Relaxed structures from a DFT study of these cases:
- a Si dangling bond (backed by two N and one O) with Sb in place of the Si near the interface of Si4O5N2 on Si(001)
- a Si dangling bond (backed by two N and one O) near the interface of Si4O5N2 on Si(001)

They can include metastable forms and reference structures, such as a clean host or a free molecule. Learned potentials proposed many of the starting structures, and made any amorphous part.

A periodic cell (H5N22O54SbSi153, charge -2), relaxed in r2SCAN:
235
Lattice="11.5491 0 0 0 11.5491 0 -0.5436 -0.5228 28.8671" pbc="T T T"
O 10.925 7.298 0.171
O 0.418 11.338 0.26
O 3.312 11.318 0.293
Si 10.326 11.413 0.511
Si 9.311 3.833 0.572
O 5.159 6.018 0.579
Si 4.578 7.528 0.64
Si 4.952 11.252 0.627
Si 2.216 3.556 0.659
Si 5.215 3.279 0.835
Si 9.481 7.449 1.023
Si 2.283 7.582 1.015
Si 1.858 11.346 1.104
Si 9.566 1.779 1.804
O 5.577 8.079 1.799
Si 5.481 5.234 2.034
Si 1.796 5.518 2.017
Si 9.558 9.585 1.965
Si 5.494 1.448 2.129
Si 1.842 1.822 2.218
Si 9.381 5.506 2.227
Si 5.546 9.662 2.277
Si 1.826 9.422 2.371
Si 7.589 1.722 3.247
Si 11.359 1.852 3.4
Si 7.391 5.606 3.413
Si 11.405 5.559 3.422
Si 7.621 9.649 3.386
Si 3.653 5.557 3.497
Si 11.347 9.452 3.513
Si 3.7 1.725 3.618
Si 3.698 9.56 3.728
Si 7.48 3.647 4.732
Si 7.498 7.608 4.71
Si 7.584 -0.064 4.811
Si 11.35 7.496 4.817
Si 11.364 11.445 4.783
Si 3.691 3.685 4.91
Si 11.371 3.699 4.85
Si 3.692 7.511 4.875
Si 3.645 11.445 5.04
Si 9.402 7.532 6.141
Si 9.473 -0.111 6.187
Si 1.736 3.686 6.23
Si 5.632 3.681 6.217
Si 9.402 3.701 6.152
Si 1.729 7.536 6.189
Si 5.634 7.557 6.185
Si 1.671 11.43 6.248
Si 5.656 11.428 6.217
Si 5.625 5.628 7.55
Si 9.409 5.627 7.532
Si 1.701 9.474 7.535
Si 5.604 9.486 7.546
Si 9.43 9.479 7.504
Si 1.713 1.782 7.601
Si 5.609 1.772 7.586
Si 9.438 1.794 7.554
Si 1.728 5.628 7.571
Si 3.663 1.758 8.917
Si 7.522 1.765 8.933
Si 11.344 1.78 8.939
Si 3.677 5.64 8.919
Si 7.518 5.635 8.941
Si 11.339 5.633 8.922
Si 3.637 9.498 8.877
Si 7.525 9.497 8.907
Si 11.341 9.491 8.899
Si 3.637 -0.162 10.287
Si 7.502 -0.153 10.317
Si 11.345 -0.149 10.304
Si 3.659 3.681 10.263
Si 7.501 3.685 10.27
Si 11.353 3.693 10.283
Si 3.637 7.598 10.264
Si 7.512 7.588 10.277
Si 11.351 7.592 10.268
Si 9.417 3.649 11.61
Si 1.737 3.654 11.626
Si 5.576 3.689 11.621
Si 1.72 7.57 11.646
Si 9.442 7.621 11.624
Si 5.564 7.666 11.604
Si 1.73 -0.157 11.675
Si 5.544 -0.148 11.658
Si 9.433 -0.142 11.68
Si 9.458 5.623 12.83
Si 5.513 5.697 12.837
Si 1.704 5.588 12.939
Si 5.534 1.767 13.017
Si 1.716 1.759 13.063
Si 9.416 1.77 13.059
Si 1.759 9.48 13.061
Si 5.59 9.536 13.104
Si 9.418 9.51 13.075
Si 7.493 5.779 14.036
Si -0.249 5.457 14.26
Si 3.642 5.664 14.269
Si 7.453 1.739 14.389
Si 3.646 1.822 14.44
Si -0.185 9.431 14.407
Si -0.216 1.717 14.455
Si 3.666 9.49 14.499
Si 7.527 9.638 14.522
Si 7.303 3.873 15.295
Si -0.192 7.381 15.549
Si 7.481 7.554 15.576
Si 3.578 3.819 15.743
Si -0.227 -0.231 15.828
Si 3.709 -0.088 15.826
Si -0.292 3.628 15.84
Si 3.632 7.486 15.783
Si 7.596 -0.004 16.065
Si 9.041 3.87 16.758
Si 5.59 4.479 16.784
Si 5.651 6.835 16.827
Si 9.418 7.099 16.8
Si 1.633 6.894 16.92
Si 1.715 0.191 17.03
H 1.687 1.688 17.07
Si 1.67 4.396 17.056
Si 5.56 0 17.318
N 9.257 5.436 17.431
Si 9.641 -0.048 17.5
O 8.275 2.786 17.816
O 1.373 7.87 18.237
O 5.359 10.178 18.262
N 5.62 1.398 18.446
O 6.026 4.031 18.363
O 5.977 7.196 18.39
N 9.718 7.63 18.453
O 9.427 10.235 18.506
O 10.2 1.114 18.566
Si 6.867 2.657 18.626
O 1.958 3.733 18.552
Si 9.695 5.997 18.962
Si 1.815 -0.032 19.363
O 11.166 5.487 19.448
Si 9.322 8.924 19.456
N 3.53 -0.071 19.647
O 3.404 8.706 19.604
Si 4.414 9.982 19.584
Si 1.795 8.403 19.691
Si 4.513 1.353 19.803
N 1.014 1.512 19.967
Si 1.898 3.061 20.026
Si 10.836 1.335 20.055
O 7.345 2.391 20.148
Sb 6.729 6.87 20.143
N 7.743 8.692 20.073
N 1.157 10.011 20.066
N 8.549 5.771 20.168
N 3.46 2.558 20.581
O 1.366 7.131 20.698
O 7.533 -0.248 20.838
Si 0.46 5.728 20.813
O 10.339 9.035 20.79
O 10.586 0.014 20.95
O 10.105 2.515 20.912
O 5.387 9.74 20.866
O 1.328 4.318 20.985
Si 7.001 9.797 21.11
Si -0.13 10.202 21.194
Si 7.01 1.237 21.259
N 5.332 1.181 21.366
Si 9.066 5.621 21.772
H 2.841 0.576 22.1
Si 3.843 1.642 22.082
N 10.786 5.873 22.051
Si 9.245 2.671 22.301
O 8.648 4.167 22.351
O 7.959 1.687 22.49
O 8.11 6.724 22.528
O 7.311 9.314 22.651
O 0.527 10.383 22.686
Si 7.265 7.844 23.339
O 5.678 7.428 23.366
O 10.199 2.397 23.564
O 3.939 2.066 23.657
H 1.289 4.747 23.743
Si 10.995 6.175 23.734
O 10.823 7.761 24.071
Si 1.025 10.892 24.17
H 7.122 4.374 24.343
N 0.889 5.471 24.325
O 3.252 8.082 24.329
O 2.537 -0.07 24.365
O 9.671 5.558 24.465
O 0.089 0.554 24.674
Si 4.734 7.509 24.686
Si 3.595 1.044 24.921
N 7.868 7.755 24.932
Si 10.51 1.664 24.964
N 0.903 9.482 25.127
N 7.136 4.957 25.168
Si 8.408 6.09 25.336
O 4.934 0.277 25.413
O 4.629 6.02 25.359
Si 10.928 8.762 25.351
O 9.812 9.923 25.435
Si 2.224 8.502 25.538
O 9.227 0.924 25.618
N 5.4 8.617 25.817
O 11.009 2.808 25.975
Si 1.375 5.553 25.982
Si 7.077 8.835 26.046
N 7.289 10.554 26.02
O 3.043 1.95 26.139
Si 5.756 5.139 26.168
O 1.841 7.082 26.221
Si 8.916 11.016 26.257
O 2.505 4.473 26.393
O 2.988 9.396 26.631
Si 5.946 -0.08 26.655
O 10.902 7.915 26.721
N 5.118 3.669 26.787
Si 3.424 3.286 27.024
N 0.025 5.264 27.015
N 8.891 6.16 26.955
Si 4.472 9.101 27.172
O 6.508 1.299 27.291
Si -0.374 3.622 27.36
O 6.315 6.04 27.407
Si 10.479 6.516 27.441
O 7.47 8.382 27.558
O 9.234 11 27.842
Si 6.098 2.75 27.936
N 5.117 10.536 27.875
Si 7.644 6.796 27.966
O 0.762 2.837 28.179
O 4.37 7.869 28.19
O 9.914 3.596 28.33
O 7.463 3.448 28.443
H 1.221 7.314 28.527
N 3.213 2.985 28.727

A periodic cell (H5N22O54SbSi153, charge +2), relaxed in r2SCAN:
235
Lattice="11.5491 0 0 0 11.5491 0 -0.5436 -0.5228 28.8671" pbc="T T T"
O 10.933 7.293 0.173
O 0.405 11.343 0.327
O 3.319 11.323 0.346
Si 10.309 11.414 0.5
Si 2.216 3.544 0.635
Si 9.315 3.842 0.561
O 5.168 6.014 0.597
Si 4.595 7.528 0.644
Si 4.967 11.254 0.61
Si 5.219 3.272 0.81
Si 9.483 7.439 0.997
Si 2.291 7.58 1.001
Si 1.859 11.345 1.125
Si 9.567 1.787 1.82
O 5.571 8.069 1.836
Si 5.487 5.226 2.036
Si 1.806 5.518 2.022
Si 9.552 9.571 1.967
Si 5.504 1.455 2.142
Si 1.844 1.829 2.244
Si 9.389 5.512 2.233
Si 5.544 9.655 2.293
Si 1.825 9.401 2.383
Si 7.595 1.715 3.268
Si 11.358 1.856 3.411
Si 11.414 5.547 3.42
Si 7.401 5.595 3.417
Si 7.622 9.649 3.397
Si 3.657 5.541 3.498
Si 11.34 9.455 3.509
Si 3.709 1.715 3.624
Si 3.69 9.553 3.739
Si 7.498 3.646 4.739
Si 7.5 7.604 4.706
Si 7.586 -0.071 4.826
Si 11.363 7.491 4.81
Si 11.366 11.44 4.791
Si 3.7 3.677 4.921
Si 11.38 3.701 4.865
Si 3.704 7.495 4.876
Si 3.648 11.433 5.055
Si 9.408 7.528 6.128
Si 9.475 -0.111 6.194
Si 1.747 3.676 6.235
Si 5.645 3.665 6.215
Si 9.415 3.696 6.16
Si 1.739 7.528 6.181
Si 5.643 7.549 6.182
Si 5.661 11.422 6.224
Si 1.67 11.43 6.254
Si 9.416 5.626 7.533
Si 1.713 9.467 7.536
Si 9.441 9.472 7.504
Si 1.722 1.777 7.612
Si 5.618 1.765 7.596
Si 9.448 1.791 7.564
Si 1.74 5.622 7.574
Si 5.638 5.62 7.551
Si 5.613 9.476 7.55
Si 3.673 1.749 8.922
Si 7.533 1.754 8.936
Si 11.354 1.773 8.943
Si 3.691 5.63 8.912
Si 7.529 5.629 8.939
Si 11.346 5.631 8.916
Si 3.649 9.492 8.872
Si 7.534 9.486 8.903
Si 11.35 9.483 8.892
Si 3.648 7.59 10.249
Si -0.186 -0.162 10.292
Si 3.649 -0.169 10.283
Si 7.515 -0.16 10.308
Si -0.188 3.69 10.272
Si 3.666 3.677 10.255
Si 7.51 3.681 10.263
Si -0.184 7.585 10.258
Si 7.52 7.578 10.268
Si 1.744 3.65 11.622
Si 9.429 3.639 11.602
Si 5.587 3.679 11.617
Si 1.73 7.564 11.645
Si 9.452 7.611 11.618
Si 5.575 7.657 11.604
Si 1.74 -0.169 11.673
Si 5.56 -0.16 11.656
Si 9.447 -0.156 11.666
Si 9.468 5.612 12.817
Si 5.512 5.687 12.831
Si 1.714 5.582 12.931
Si 1.725 1.751 13.049
Si 5.548 1.761 13.011
Si 9.432 1.756 13.04
Si 1.773 9.471 13.062
Si 5.6 9.525 13.097
Si 9.433 9.501 13.062
Si 7.506 5.77 14.025
Si -0.241 5.445 14.253
Si 3.647 5.654 14.269
Si -0.204 1.7 14.445
Si 7.474 1.722 14.379
Si 3.651 1.808 14.432
Si -0.178 9.422 14.404
Si 3.682 9.482 14.496
Si 7.542 9.631 14.507
Si 7.311 3.858 15.272
Si -0.179 7.368 15.538
Si 7.495 7.547 15.557
Si 3.584 3.805 15.73
Si -0.204 -0.242 15.82
Si 3.716 -0.097 15.82
Si -0.28 3.613 15.824
Si 3.646 7.478 15.776
Si 7.606 -0.011 16.059
Si 9.045 3.856 16.757
Si 5.601 4.466 16.773
Si 5.666 6.833 16.829
Si 9.428 7.08 16.807
Si 1.643 6.891 16.929
Si 1.729 0.176 17.038
H 1.701 1.675 17.023
Si 1.684 4.377 17.067
Si 5.565 -0.008 17.328
N 9.27 5.419 17.416
Si 9.661 -0.061 17.51
O 8.274 2.762 17.777
O 1.378 7.869 18.224
O 5.361 10.16 18.234
O 6.043 4.018 18.332
N 5.625 1.391 18.429
O 6.014 7.176 18.374
N 9.721 7.616 18.438
O 10.215 1.109 18.546
O 1.971 3.705 18.538
O 9.433 10.21 18.476
Si 6.875 2.639 18.62
Si 9.701 5.983 18.967
Si 1.828 -0.043 19.381
O 11.177 5.479 19.429
Si 9.33 8.911 19.456
N 3.545 -0.082 19.624
O 3.415 8.692 19.573
Si 4.424 9.967 19.574
Si 1.807 8.394 19.692
Si 4.521 1.344 19.804
N 1.024 1.498 19.955
Si 1.909 3.046 20.029
Si 10.845 1.325 20.053
O 7.362 2.377 20.131
N 7.751 8.682 20.063
N 1.17 10.001 20.063
N 8.552 5.76 20.162
Sb 6.74 6.866 20.157
N 3.47 2.547 20.574
O 1.375 7.118 20.679
O 7.544 -0.256 20.816
Si 0.467 5.718 20.806
O 10.355 9.019 20.772
O 5.4 9.728 20.847
O 10.588 -0.006 20.924
O 10.115 2.507 20.899
O 1.332 4.306 20.966
Si 7.013 9.792 21.105
Si -0.123 10.191 21.193
Si 7.027 1.226 21.253
N 5.347 1.175 21.355
Si 9.073 5.611 21.772
N 10.793 5.868 22.042
H 2.862 0.564 22.094
Si 3.861 1.635 22.084
Si 9.257 2.663 22.295
O 8.656 4.157 22.342
O 7.976 1.675 22.479
O 8.11 6.718 22.515
O 7.322 9.309 22.643
O 0.527 10.378 22.683
Si 7.272 7.841 23.335
O 5.685 7.429 23.366
O 10.217 2.392 23.554
O 3.954 2.057 23.659
H 1.299 4.738 23.745
Si 11.005 6.169 23.727
O 10.831 7.752 24.074
Si 1.03 10.886 24.168
H 7.119 4.37 24.34
N 0.896 5.463 24.325
O 3.257 8.087 24.337
O 2.545 -0.081 24.363
O 9.679 5.55 24.457
O 0.097 0.548 24.681
Si 4.737 7.508 24.68
Si 3.6 1.032 24.914
N 7.876 7.747 24.931
Si 10.517 1.658 24.953
N 0.908 9.48 25.132
N 7.142 4.947 25.17
Si 8.416 6.08 25.324
Si 10.935 8.757 25.349
O 4.938 0.271 25.423
O 4.629 6.021 25.363
O 9.816 9.915 25.442
Si 2.227 8.5 25.543
O 9.231 0.925 25.616
N 5.409 8.611 25.823
O 11.004 2.802 25.976
Si 1.381 5.553 25.976
Si 7.089 8.828 26.041
N 7.297 10.549 26.03
O 3.05 1.936 26.144
Si 5.759 5.14 26.157
O 1.846 7.079 26.233
Si 8.924 11.016 26.242
O 2.504 4.468 26.409
Si 5.958 -0.082 26.648
O 10.906 7.915 26.728
O 2.987 9.381 26.657
N 5.121 3.667 26.789
Si 3.427 3.277 27.002
N 0.035 5.26 27.024
N 8.895 6.146 26.953
Si 4.48 9.097 27.166
O 6.52 1.291 27.307
Si -0.375 3.621 27.346
O 6.311 6.026 27.418
Si 10.484 6.513 27.43
O 7.477 8.376 27.562
O 9.241 11.011 27.843
Si 6.106 2.748 27.912
Si 7.644 6.787 27.943
N 5.121 10.537 27.883
O 0.741 2.819 28.192
O 4.4 7.891 28.226
O 9.925 3.601 28.347
O 7.453 3.448 28.474
H 1.22 7.315 28.52
N 3.213 2.974 28.73

A periodic cell (H5N22O54SbSi153), relaxed in r2SCAN:
235
Lattice="11.5491 0 0 0 11.5491 0 -0.5436 -0.5228 28.8671" pbc="T T T"
O 10.932 7.293 0.171
O 0.407 11.343 0.298
O 3.317 11.317 0.315
Si 10.313 11.409 0.506
Si 2.216 3.548 0.647
Si 9.318 3.837 0.569
O 5.164 6.017 0.585
Si 4.585 7.527 0.645
Si 4.959 11.245 0.619
Si 5.219 3.276 0.825
Si 9.485 7.441 1.009
Si 2.285 7.582 1.008
Si 1.86 11.344 1.115
Si 9.571 1.782 1.81
O 5.564 8.064 1.833
Si 5.483 5.231 2.033
Si 1.802 5.518 2.011
Si 9.559 9.574 1.962
Si 5.496 1.448 2.131
Si 1.848 1.82 2.225
Si 9.386 5.508 2.229
Si 5.541 9.656 2.281
Si 1.827 9.415 2.372
Si 7.59 1.715 3.26
Si 11.362 1.853 3.406
Si 7.396 5.601 3.414
Si 11.413 5.552 3.422
Si 7.62 9.646 3.386
Si 3.655 5.554 3.497
Si 11.347 9.448 3.509
Si 3.705 1.718 3.625
Si 3.695 9.559 3.733
Si 7.496 3.644 4.729
Si 7.498 7.605 4.701
Si 7.582 -0.072 4.813
Si 11.357 7.491 4.807
Si 11.365 11.442 4.776
Si 3.7 3.681 4.908
Si 11.381 3.697 4.853
Si 3.699 7.506 4.867
Si 3.642 11.441 5.044
Si 9.406 7.527 6.13
Si 9.476 -0.113 6.183
Si 1.746 3.678 6.23
Si 5.642 3.668 6.211
Si 9.413 3.696 6.154
Si 1.735 7.528 6.181
Si 5.638 7.55 6.181
Si 1.667 11.43 6.246
Si 5.656 11.421 6.216
Si 5.642 5.621 7.549
Si 9.412 5.624 7.533
Si 1.703 9.47 7.529
Si 5.611 9.477 7.547
Si 9.438 9.474 7.501
Si 1.718 1.776 7.604
Si 5.618 1.763 7.588
Si 9.445 1.788 7.557
Si 1.739 5.623 7.572
Si 3.67 1.75 8.915
Si 7.53 1.756 8.934
Si 11.352 1.775 8.941
Si 3.689 5.629 8.912
Si 7.527 5.626 8.945
Si 11.345 5.628 8.918
Si 3.64 9.493 8.866
Si 7.531 9.487 8.903
Si 11.348 9.482 8.894
Si 3.648 7.594 10.248
Si -0.192 -0.16 10.297
Si 3.646 -0.17 10.278
Si 7.514 -0.161 10.312
Si -0.192 3.687 10.278
Si 3.67 3.673 10.257
Si 7.511 3.677 10.269
Si -0.188 7.586 10.263
Si 7.522 7.581 10.275
Si 1.745 3.648 11.622
Si 9.427 3.64 11.61
Si 5.586 3.679 11.621
Si 1.73 7.559 11.645
Si 9.451 7.609 11.625
Si 5.571 7.659 11.602
Si 1.741 -0.168 11.672
Si 5.554 -0.159 11.654
Si 9.444 -0.153 11.675
Si 9.468 5.611 12.831
Si 5.522 5.69 12.835
Si 1.716 5.577 12.939
Si 5.549 1.756 13.016
Si 1.724 1.751 13.055
Si 9.43 1.76 13.053
Si 1.772 9.47 13.063
Si 5.601 9.526 13.101
Si 9.433 9.5 13.071
Si 7.503 5.772 14.027
Si -0.239 5.444 14.254
Si 3.653 5.651 14.265
Si -0.203 1.703 14.446
Si 7.468 1.726 14.382
Si 3.653 1.809 14.432
Si -0.174 9.42 14.403
Si 3.682 9.48 14.495
Si 7.54 9.63 14.511
Si 7.318 3.862 15.282
Si -0.18 7.368 15.544
Si 7.497 7.547 15.57
Si 3.588 3.807 15.737
Si -0.207 -0.243 15.824
Si 3.719 -0.098 15.822
Si -0.284 3.612 15.835
Si 3.647 7.473 15.778
Si 7.607 -0.009 16.064
Si 9.05 3.859 16.755
Si 5.602 4.465 16.774
Si 5.666 6.83 16.826
Si 9.43 7.084 16.803
Si 1.645 6.886 16.922
Si 1.73 0.177 17.031
H 1.711 1.676 17.039
Si 1.683 4.376 17.061
Si 5.568 -0.009 17.321
N 9.271 5.422 17.424
Si 9.656 -0.061 17.501
O 8.28 2.766 17.791
O 1.386 7.86 18.23
O 5.364 10.162 18.244
O 6.04 4.02 18.344
N 5.628 1.39 18.435
O 6 7.176 18.381
N 9.729 7.619 18.444
O 1.972 3.713 18.545
O 9.434 10.216 18.487
O 10.216 1.105 18.55
Si 6.878 2.643 18.619
Si 9.707 5.985 18.963
Si 1.828 -0.042 19.37
O 11.18 5.478 19.439
Si 9.333 8.912 19.454
N 3.544 -0.081 19.633
O 3.416 8.694 19.587
Si 4.425 9.969 19.576
Si 1.808 8.392 19.691
Si 4.523 1.343 19.802
Si 10.847 1.325 20.049
N 1.026 1.5 19.958
Si 1.91 3.048 20.027
O 7.36 2.379 20.136
Sb 6.742 6.861 20.149
N 7.753 8.682 20.065
N 1.17 10 20.062
N 8.558 5.761 20.164
N 3.471 2.547 20.577
O 1.378 7.12 20.689
O 7.545 -0.257 20.823
Si 0.47 5.718 20.811
O 10.353 9.023 20.779
O 10.592 -0.001 20.932
O 10.117 2.506 20.902
O 5.4 9.729 20.853
O 1.336 4.307 20.976
Si 7.014 9.79 21.104
Si -0.12 10.192 21.192
Si 7.026 1.226 21.253
N 5.347 1.173 21.358
Si 9.076 5.612 21.771
N 10.795 5.867 22.046
H 2.861 0.562 22.097
Si 3.86 1.633 22.083
Si 9.258 2.662 22.295
O 8.659 4.157 22.344
O 7.976 1.675 22.481
O 8.114 6.716 22.52
O 7.323 9.306 22.644
O 0.533 10.379 22.682
Si 7.272 7.838 23.336
O 5.686 7.426 23.366
O 10.215 2.39 23.556
O 3.952 2.058 23.657
H 1.294 4.735 23.746
Si 11.004 6.17 23.73
O 10.831 7.754 24.071
Si 1.032 10.886 24.169
H 7.123 4.367 24.343
N 0.896 5.464 24.325
O 3.259 8.082 24.332
O 2.545 -0.077 24.364
O 9.678 5.552 24.459
O 0.097 0.547 24.679
Si 4.74 7.505 24.683
Si 3.601 1.037 24.918
N 7.876 7.749 24.931
Si 10.516 1.657 24.958
N 0.91 9.478 25.128
N 7.142 4.949 25.169
Si 8.416 6.082 25.329
Si 10.935 8.757 25.35
O 4.94 0.272 25.418
O 4.633 6.017 25.36
O 9.817 9.916 25.439
Si 2.229 8.498 25.54
O 9.231 0.921 25.614
N 5.408 8.609 25.821
O 11.006 2.803 25.976
Si 1.381 5.55 25.979
Si 7.087 8.829 26.044
N 7.295 10.549 26.024
O 3.05 1.942 26.142
Si 5.76 5.136 26.163
O 1.846 7.077 26.225
Si 8.922 11.013 26.249
O 2.507 4.468 26.4
O 2.992 9.384 26.645
Si 5.954 -0.083 26.653
O 10.908 7.911 26.723
N 5.123 3.665 26.79
Si 3.428 3.28 27.016
N 0.034 5.258 27.019
N 8.897 6.15 26.953
Si 4.481 9.096 27.171
O 6.514 1.293 27.303
Si -0.372 3.618 27.353
O 6.316 6.03 27.412
Si 10.485 6.511 27.435
O 7.478 8.376 27.559
O 9.236 11.004 27.842
Si 6.104 2.748 27.927
N 5.122 10.534 27.88
Si 7.647 6.788 27.954
O 0.751 2.821 28.186
O 4.393 7.88 28.214
O 9.924 3.601 28.341
O 7.461 3.445 28.463
H 1.223 7.311 28.521
N 3.214 2.98 28.73

A periodic cell (H5N22O54SbSi153), relaxed in HSE06:
235
Lattice="11.5491 0 0 0 11.5491 0 -0.5436 -0.5228 28.8671" pbc="T T T"
O 10.93 7.284 0.17
O 0.398 11.348 0.327
O 3.308 11.315 0.336
Si 10.307 11.411 0.53
Si 9.315 3.828 0.575
O 5.16 6.026 0.608
Si 4.948 11.245 0.629
Si 2.213 3.558 0.659
Si 4.581 7.534 0.672
Si 5.2 3.287 0.832
Si 9.487 7.441 1.007
Si 2.282 7.58 1.036
Si 1.853 11.347 1.133
Si 9.571 1.784 1.831
O 5.561 8.071 1.856
Si 5.474 5.236 2.049
Si 1.804 5.517 2.037
Si 9.56 9.57 1.976
Si 5.486 1.455 2.135
Si 1.849 1.826 2.237
Si 9.386 5.508 2.23
Si 5.535 9.661 2.296
Si 1.821 9.419 2.39
Si 7.584 1.717 3.267
Si 11.363 1.858 3.42
Si 7.396 5.6 3.421
Si 11.409 5.552 3.433
Si 7.619 9.647 3.395
Si 3.653 5.558 3.517
Si 11.343 9.449 3.526
Si 3.704 1.722 3.637
Si 3.691 9.564 3.748
Si 7.493 3.645 4.736
Si 7.496 7.606 4.707
Si 7.58 -0.069 4.819
Si 11.354 7.491 4.818
Si 11.363 11.446 4.786
Si 3.7 3.683 4.921
Si 11.378 3.7 4.866
Si 3.697 7.511 4.88
Si 3.64 11.446 5.056
Si 9.402 7.528 6.136
Si 9.473 -0.109 6.189
Si 1.745 3.682 6.239
Si 5.642 3.67 6.22
Si 9.409 3.698 6.161
Si 1.732 7.53 6.19
Si 5.638 7.553 6.188
Si 5.655 11.424 6.223
Si 1.664 11.433 6.254
Si 9.409 5.626 7.538
Si 1.701 9.473 7.533
Si 9.435 9.477 7.504
Si 1.716 1.779 7.61
Si 5.618 1.764 7.594
Si 9.443 1.79 7.562
Si 1.738 5.626 7.579
Si 5.641 5.624 7.555
Si 5.61 9.48 7.552
Si 3.669 1.752 8.918
Si 7.529 1.758 8.938
Si 11.35 1.778 8.944
Si 3.688 5.632 8.916
Si 7.525 5.63 8.949
Si 11.342 5.632 8.921
Si 3.639 9.497 8.867
Si 7.531 9.49 8.906
Si 11.346 9.487 8.895
Si 3.645 7.598 10.249
Si -0.193 -0.157 10.298
Si 3.644 -0.167 10.28
Si 7.513 -0.158 10.315
Si -0.194 3.691 10.278
Si 3.668 3.675 10.257
Si 7.51 3.679 10.27
Si -0.19 7.591 10.262
Si 7.52 7.585 10.276
Si 9.426 3.644 11.608
Si 1.744 3.652 11.619
Si 5.585 3.68 11.618
Si 1.727 7.565 11.643
Si 9.45 7.615 11.623
Si 5.568 7.664 11.6
Si 1.738 -0.165 11.672
Si 5.552 -0.157 11.653
Si 9.444 -0.15 11.675
Si 9.47 5.617 12.824
Si 5.52 5.692 12.826
Si 1.716 5.583 12.934
Si 5.548 1.759 13.012
Si 9.429 1.764 13.049
Si 1.722 1.756 13.051
Si 1.769 9.474 13.062
Si 5.6 9.529 13.1
Si 9.431 9.504 13.07
Si 7.502 5.775 14.012
Si -0.238 5.451 14.248
Si 3.654 5.653 14.255
Si -0.204 1.712 14.441
Si 7.467 1.728 14.375
Si 3.651 1.812 14.424
Si -0.176 9.426 14.402
Si 3.68 9.48 14.491
Si 7.537 9.634 14.508
Si 7.32 3.867 15.269
Si -0.179 7.372 15.542
Si 7.499 7.544 15.553
Si 3.586 3.811 15.723
Si -0.211 -0.231 15.816
Si 3.712 -0.094 15.812
Si -0.286 3.623 15.826
Si 3.654 7.47 15.767
Si 7.6 -0.003 16.058
Si 9.046 3.868 16.748
Si 5.601 4.464 16.755
Si 5.675 6.825 16.816
Si 9.427 7.081 16.794
Si 1.654 6.885 16.908
Si 1.726 0.198 17.018
H 1.707 1.697 17.006
Si 1.683 4.381 17.048
Si 5.556 -0.001 17.316
N 9.27 5.426 17.426
Si 9.652 -0.05 17.494
O 8.269 2.766 17.768
O 1.414 7.854 18.221
O 5.353 10.175 18.238
O 6.032 4.013 18.32
N 5.616 1.397 18.423
O 6.029 7.16 18.366
N 9.712 7.628 18.43
O 1.965 3.722 18.534
O 9.43 10.221 18.466
O 10.209 1.106 18.552
Si 6.869 2.643 18.6
Si 9.696 6.001 18.962
Si 1.825 -0.029 19.357
O 11.166 5.5 19.444
Si 9.331 8.926 19.44
N 3.538 -0.068 19.623
O 3.421 8.707 19.592
Si 4.422 9.986 19.574
Si 1.817 8.398 19.68
Si 4.516 1.357 19.791
N 1.022 1.51 19.944
Si 10.847 1.324 20.047
Si 1.903 3.06 20.016
N 1.176 10.007 20.043
O 7.355 2.377 20.113
Sb 6.751 6.891 20.143
N 7.756 8.702 20.062
N 8.55 5.792 20.167
N 3.461 2.554 20.569
O 1.377 7.132 20.68
O 7.541 -0.245 20.843
Si 0.465 5.736 20.806
O 10.361 9.032 20.754
O 5.401 9.748 20.843
O 10.608 -0.002 20.926
O 10.116 2.491 20.914
O 1.328 4.321 20.96
Si 7.011 9.801 21.106
Si 7.016 1.242 21.242
Si -0.109 10.192 21.177
N 5.339 1.192 21.34
Si 9.074 5.63 21.771
N 10.793 5.891 22.046
H 2.86 0.562 22.085
Si 3.852 1.638 22.071
Si 9.251 2.667 22.297
O 8.674 4.168 22.328
O 7.951 1.705 22.472
O 8.1 6.72 22.523
O 7.306 9.303 22.64
O 0.543 10.367 22.669
Si 7.255 7.839 23.337
O 5.671 7.43 23.373
O 3.952 2.051 23.646
O 10.181 2.385 23.575
H 1.299 4.765 23.733
Si 10.993 6.181 23.734
O 10.82 7.759 24.089
Si 1.026 10.881 24.157
N 0.879 5.465 24.327
O 3.254 8.074 24.345
O 2.529 -0.062 24.357
H 7.123 4.366 24.356
O 9.662 5.564 24.448
O 0.073 0.531 24.654
Si 4.735 7.504 24.696
Si 3.597 1.04 24.912
N 7.855 7.753 24.932
Si 10.506 1.644 24.965
N 0.908 9.477 25.125
N 7.141 4.953 25.177
Si 8.407 6.093 25.326
O 4.925 0.263 25.421
O 4.639 6.018 25.371
Si 10.935 8.757 25.367
Si 2.222 8.489 25.547
O 9.809 9.904 25.48
O 9.232 0.907 25.637
N 5.396 8.609 25.836
O 11.015 2.776 25.987
Si 1.369 5.544 25.979
N 7.284 10.55 26.042
O 3.06 1.953 26.134
Si 7.074 8.83 26.051
Si 5.764 5.138 26.173
O 1.837 7.069 26.228
Si 8.913 11.007 26.278
O 2.498 4.466 26.397
Si 5.934 -0.087 26.66
O 10.924 7.906 26.734
O 2.98 9.367 26.657
N 5.12 3.673 26.802
N 8.898 6.164 26.946
Si 3.425 3.287 27.017
N 0.021 5.247 27.015
Si 4.468 9.091 27.186
O 6.481 1.292 27.309
Si -0.384 3.608 27.356
O 6.324 6.026 27.423
Si 10.485 6.508 27.436
O 7.471 8.375 27.562
Si 6.088 2.746 27.939
N 5.105 10.533 27.889
O 9.222 11.004 27.87
Si 7.652 6.792 27.951
O 0.732 2.833 28.214
O 4.384 7.889 28.242
O 9.899 3.587 28.325
O 7.445 3.419 28.493
H 1.226 7.29 28.545
N 3.202 2.991 28.73
